Relaxed surfaces of ZrSe (P-6m2)

Miller indices refer to the conventional cell with roughly a = 3.6 Å, c = 3.6 Å. A slab's termination, or an adsorbate's site, needn't be the most stable one. Unless it was free, the lattice is the bulk crystal's, which may come from another functional.

A (10-10) slab with O added as an adsorbate (1 O, 12 Se and 12 Zr atoms), relaxed in RPBE with the first 12 atoms held:
25
Lattice="0 7.324 0 -7.2047 -3.662 0 0 0 22.2794" pbc="T T F"
Se -5.404 -1.831 6.191
Se -5.404 1.831 6.191
Se -1.801 1.831 6.191
Se -1.801 5.493 6.191
Zr -3.602 0 7.304
Zr 0 0 7.304
Zr -3.602 3.662 7.304
Zr 0 3.662 7.304
Se -3.602 -1.831 9.37
Se -3.602 1.831 9.37
Se 0 1.831 9.37
Se 0 5.493 9.37
Zr -5.399 0.014 10.412
Zr -1.805 0.014 10.413
Zr -5.399 3.648 10.412
Zr -1.805 3.648 10.413
Se -5.397 -1.831 12.412
Se -1.809 5.493 12.413
Se -5.296 1.831 12.658
Se -1.909 1.831 12.661
Zr 0 0 13.217
Zr 0 3.663 13.217
Zr -3.604 -0.269 13.737
Zr -3.604 3.931 13.737
O -3.604 -1.831 14.996

A (10-10) slab (12 Se and 12 Zr atoms), relaxed in RPBE with the first 12 atoms held:
24
Lattice="0 7.324 0 -7.2047 -3.662 0 0 0 22.2794" pbc="T T F"
Se -5.404 -1.831 6.191
Se -5.404 1.831 6.191
Se -1.801 1.831 6.191
Se -1.801 5.493 6.191
Zr -3.602 0 7.304
Zr 0 0 7.304
Zr -3.602 3.662 7.304
Zr 0 3.662 7.304
Se -3.602 -1.831 9.37
Se -3.602 1.831 9.37
Se 0 1.831 9.37
Se 0 5.493 9.37
Zr -5.402 0.002 10.422
Zr -1.803 0.003 10.424
Zr -5.402 3.659 10.422
Zr -1.803 3.659 10.424
Se -5.424 -1.831 12.464
Se -1.782 5.493 12.467
Se -5.357 1.831 12.569
Se -1.847 1.831 12.575
Zr -7.203 0.002 13.419
Zr -7.203 3.661 13.42
Zr -3.605 -0.12 13.516
Zr -3.605 3.782 13.516

A (10-10) slab with H added as an adsorbate (1 H, 12 Se and 12 Zr atoms), relaxed in RPBE with the first 12 atoms held:
25
Lattice="0 7.324 0 -7.2047 -3.662 0 0 0 22.2794" pbc="T T F"
Se -5.404 -1.831 6.191
Se -5.404 1.831 6.191
Se -1.801 1.831 6.191
Se -1.801 5.493 6.191
Zr -3.602 0 7.304
Zr 0 0 7.304
Zr -3.602 3.662 7.304
Zr 0 3.662 7.304
Se -3.602 -1.831 9.37
Se -3.602 1.831 9.37
Se 0 1.831 9.37
Se 0 5.493 9.37
Zr -5.402 0.011 10.425
Zr -1.803 0.011 10.425
Zr -5.402 3.651 10.425
Zr -1.803 3.651 10.425
Se -5.441 -1.831 12.425
Se -1.763 5.493 12.425
Se -5.327 1.831 12.637
Se -1.877 1.831 12.637
Zr 0 0 13.35
Zr 0 3.662 13.35
Zr -3.602 -0.208 13.547
Zr -3.602 3.87 13.547
H -3.602 -1.831 14.784

A (10-10) slab with N added as an adsorbate (1 N, 12 Se and 12 Zr atoms), relaxed in RPBE with the first 12 atoms held:
25
Lattice="0 7.324 0 -7.2047 -3.662 0 0 0 22.2794" pbc="T T F"
Se -5.404 -1.831 6.191
Se -5.404 1.831 6.191
Se -1.801 1.831 6.191
Se -1.801 5.493 6.191
Zr -3.602 0 7.304
Zr 0 0 7.304
Zr -3.602 3.662 7.304
Zr 0 3.662 7.304
Se -3.602 -1.831 9.37
Se -3.602 1.831 9.37
Se 0 1.831 9.37
Se 0 5.493 9.37
Zr -1.801 0 10.352
Zr -1.801 3.662 10.351
Zr -5.388 0 10.494
Zr -5.419 3.662 10.493
Se -1.802 1.826 12.357
Se -1.802 5.498 12.356
Se -5.405 -1.833 12.723
Se -5.405 1.832 12.722
Zr -3.476 0 13.309
Zr -0.131 -0.001 13.314
Zr -3.372 3.662 13.626
Zr -0.228 3.662 13.622
N -1.799 3.662 14.824

A (10-10) slab with Cl added as an adsorbate (1 Cl, 12 Se and 12 Zr atoms), relaxed in RPBE with the first 12 atoms held:
25
Lattice="0 7.324 0 -7.2047 -3.662 0 0 0 22.2794" pbc="T T F"
Se -5.404 -1.831 6.191
Se -5.404 1.831 6.191
Se -1.801 1.831 6.191
Se -1.801 5.493 6.191
Zr -3.602 0 7.304
Zr 0 0 7.304
Zr -3.602 3.662 7.304
Zr 0 3.662 7.304
Se -3.602 -1.831 9.37
Se -3.602 1.831 9.37
Se 0 1.831 9.37
Se 0 5.493 9.37
Zr -5.398 0.01 10.423
Zr -1.807 0.01 10.423
Zr -5.398 3.652 10.423
Zr -1.807 3.652 10.423
Se -5.361 -1.831 12.499
Se -5.339 1.831 12.538
Se -1.866 1.831 12.538
Se -1.843 5.493 12.499
Zr 0 0 13.272
Zr 0 3.662 13.272
Zr -3.602 -0.017 13.626
Zr -3.602 3.679 13.626
Cl -3.602 -1.831 15.547

A (10-10) slab with Cl added as an adsorbate (1 Cl, 12 Se and 12 Zr atoms), relaxed in RPBE with the first 12 atoms held:
25
Lattice="0 7.324 0 -7.2047 -3.662 0 0 0 22.2794" pbc="T T F"
Se -5.404 -1.831 6.191
Se -5.404 1.831 6.191
Se -1.801 1.831 6.191
Se -1.801 5.493 6.191
Zr -3.602 0 7.304
Zr 0 0 7.304
Zr -3.602 3.662 7.304
Zr 0 3.662 7.304
Se -3.602 -1.831 9.37
Se -3.602 1.831 9.37
Se 0 1.831 9.37
Se 0 5.493 9.37
Zr -5.404 0.029 10.342
Zr -5.404 3.633 10.342
Zr -1.801 0 10.52
Zr -1.801 3.662 10.52
Se -5.404 -1.831 12.266
Se -5.404 1.831 12.416
Se -1.843 1.831 12.72
Se -1.76 5.493 12.72
Zr -6.981 -0.042 13.514
Zr -3.826 -0.042 13.514
Zr -6.981 3.704 13.514
Zr -3.826 3.704 13.514
Cl -5.404 -1.831 15.302

A (10-10) slab with Cl added as an adsorbate (1 Cl, 12 Se and 12 Zr atoms), relaxed in RPBE with the first 12 atoms held:
25
Lattice="0 7.324 0 -7.2047 -3.662 0 0 0 22.2794" pbc="T T F"
Se -5.404 -1.831 6.191
Se -5.404 1.831 6.191
Se -1.801 1.831 6.191
Se -1.801 5.493 6.191
Zr -3.602 0 7.304
Zr 0 0 7.304
Zr -3.602 3.662 7.304
Zr 0 3.662 7.304
Se -3.602 -1.831 9.37
Se -3.602 1.831 9.37
Se 0 1.831 9.37
Se 0 5.493 9.37
Zr -5.415 0 10.432
Zr -1.808 0 10.402
Zr -5.396 3.662 10.402
Zr -1.79 3.662 10.432
Se -5.445 -1.868 12.523
Se -1.76 1.794 12.523
Se -5.445 1.868 12.523
Se -1.76 5.53 12.523
Zr -3.643 0 13.281
Zr -3.561 3.662 13.281
Zr 0 3.662 13.405
Zr 0 0 13.693
Cl 0 0 16.091

A (10-10) slab with S added as an adsorbate (1 S, 12 Se and 12 Zr atoms), relaxed in RPBE with the first 12 atoms held:
25
Lattice="0 7.324 0 -7.2047 -3.662 0 0 0 22.2794" pbc="T T F"
Se -5.404 -1.831 6.191
Se -5.404 1.831 6.191
Se -1.801 1.831 6.191
Se -1.801 5.493 6.191
Zr -3.602 0 7.304
Zr 0 0 7.304
Zr -3.602 3.662 7.304
Zr 0 3.662 7.304
Se -3.602 -1.831 9.37
Se -3.602 1.831 9.37
Se 0 1.831 9.37
Se 0 5.493 9.37
Zr -5.404 -0.055 10.334
Zr -5.404 3.716 10.334
Zr -1.801 0 10.522
Zr -1.801 3.662 10.522
Se -5.405 1.832 12.165
Se -5.404 -1.831 12.529
Se -1.735 1.83 12.768
Se -1.868 5.492 12.769
Zr -6.965 0.173 13.552
Zr -3.843 0.174 13.552
Zr -6.968 3.488 13.552
Zr -3.84 3.488 13.552
S -5.403 1.831 15.092

A (10-10) slab with S added as an adsorbate (1 S, 12 Se and 12 Zr atoms), relaxed in RPBE with the first 12 atoms held:
25
Lattice="0 7.324 0 -7.2047 -3.662 0 0 0 22.2794" pbc="T T F"
Se -5.404 -1.831 6.191
Se -5.404 1.831 6.191
Se -1.801 1.831 6.191
Se -1.801 5.493 6.191
Zr -3.602 0 7.304
Zr 0 0 7.304
Zr -3.602 3.662 7.304
Zr 0 3.662 7.304
Se -3.602 -1.831 9.37
Se -3.602 1.831 9.37
Se 0 1.831 9.37
Se 0 5.493 9.37
Zr -5.409 -0.016 10.416
Zr -1.796 0.016 10.416
Zr -1.796 3.646 10.416
Zr -5.409 3.678 10.416
Se -5.43 1.831 12.431
Se -1.775 5.493 12.431
Se -5.503 -1.831 12.63
Se -1.702 1.831 12.63
Zr -3.602 0 13.215
Zr -3.602 3.662 13.215
Zr 0 3.85 13.675
Zr 0 7.136 13.675
S 0 5.493 15.54

A (10-10) slab (12 Se and 12 Zr atoms), relaxed in RPBE with the first 12 atoms held:
24
Lattice="0 7.324 0 -7.2047 -3.662 0 0 0 22.2794" pbc="T T F"
Se -5.404 -1.831 6.191
Se -5.404 1.831 6.191
Se -1.801 1.831 6.191
Se -1.801 5.493 6.191
Zr -3.602 0 7.304
Zr 0 0 7.304
Zr -3.602 3.662 7.304
Zr 0 3.662 7.304
Se -3.602 -1.831 9.37
Se -3.602 1.831 9.37
Se 0 1.831 9.37
Se 0 5.493 9.37
Zr -5.404 0 10.342
Zr -5.404 3.662 10.343
Zr -1.801 0 10.514
Zr -1.801 3.662 10.514
Se -5.404 -1.831 12.354
Se -5.405 1.831 12.353
Se -1.801 1.831 12.719
Se -1.802 5.493 12.719
Zr -6.996 0 13.461
Zr -3.812 0.001 13.46
Zr -6.996 3.662 13.461
Zr -3.812 3.661 13.46

A (10-10) slab with H added as an adsorbate (1 H, 12 Se and 12 Zr atoms), relaxed in RPBE with the first 12 atoms held:
25
Lattice="0 7.324 0 -7.2047 -3.662 0 0 0 22.2794" pbc="T T F"
Se -5.404 -1.831 6.191
Se -5.404 1.831 6.191
Se -1.801 1.831 6.191
Se -1.801 5.493 6.191
Zr -3.602 0 7.304
Zr 0 0 7.304
Zr -3.602 3.662 7.304
Zr 0 3.662 7.304
Se -3.602 -1.831 9.37
Se -3.602 1.831 9.37
Se 0 1.831 9.37
Se 0 5.493 9.37
Zr -5.403 0 10.338
Zr -5.404 3.662 10.357
Zr -1.787 0 10.499
Zr -1.815 3.662 10.499
Se -5.403 -1.82 12.364
Se -5.403 1.819 12.366
Se -1.801 1.831 12.709
Se -1.801 5.493 12.71
Zr -7.024 3.663 13.419
Zr -3.782 3.662 13.42
Zr -6.991 -0.001 13.515
Zr -3.816 -0.001 13.515
H -5.404 0 14.767

A (10-10) slab with CO added as an adsorbate (1 C, 1 O, 6 Se and 6 Zr atoms), relaxed in RPBE with the first 6 atoms held:
14
Lattice="3.6024 3.662 0 -3.6024 3.662 0 0 0 22.2794" pbc="T T F"
Se -1.801 1.831 6.191
Se 1.801 1.831 6.191
Zr 0 0 7.304
Zr 0 3.662 7.304
Se 0 1.831 9.37
Se 0 5.493 9.37
Zr -1.8 3.656 10.438
Zr 1.804 3.668 10.364
Se 1.8 1.942 12.489
Se 1.821 5.347 12.537
Zr -0.172 3.661 13.418
Zr -3.388 3.629 13.576
C -1.539 4.024 14.977
O -2.645 4.318 15.523

A (10-10) slab with CO added as an adsorbate (1 C, 1 O, 6 Se and 6 Zr atoms), relaxed in RPBE with the first 6 atoms held:
14
Lattice="3.6024 3.662 0 -3.6024 3.662 0 0 0 22.2794" pbc="T T F"
Se -1.801 1.831 6.191
Se 1.801 1.831 6.191
Zr 0 0 7.304
Zr 0 3.662 7.304
Se 0 1.831 9.37
Se 0 5.493 9.37
Zr -1.791 3.662 10.413
Zr 1.791 3.662 10.413
Se -1.801 1.831 12.523
Se 1.801 1.831 12.523
Zr 0 0 13.425
Zr 0 3.662 13.536
C 0 0 15.642
O 0 0 16.811
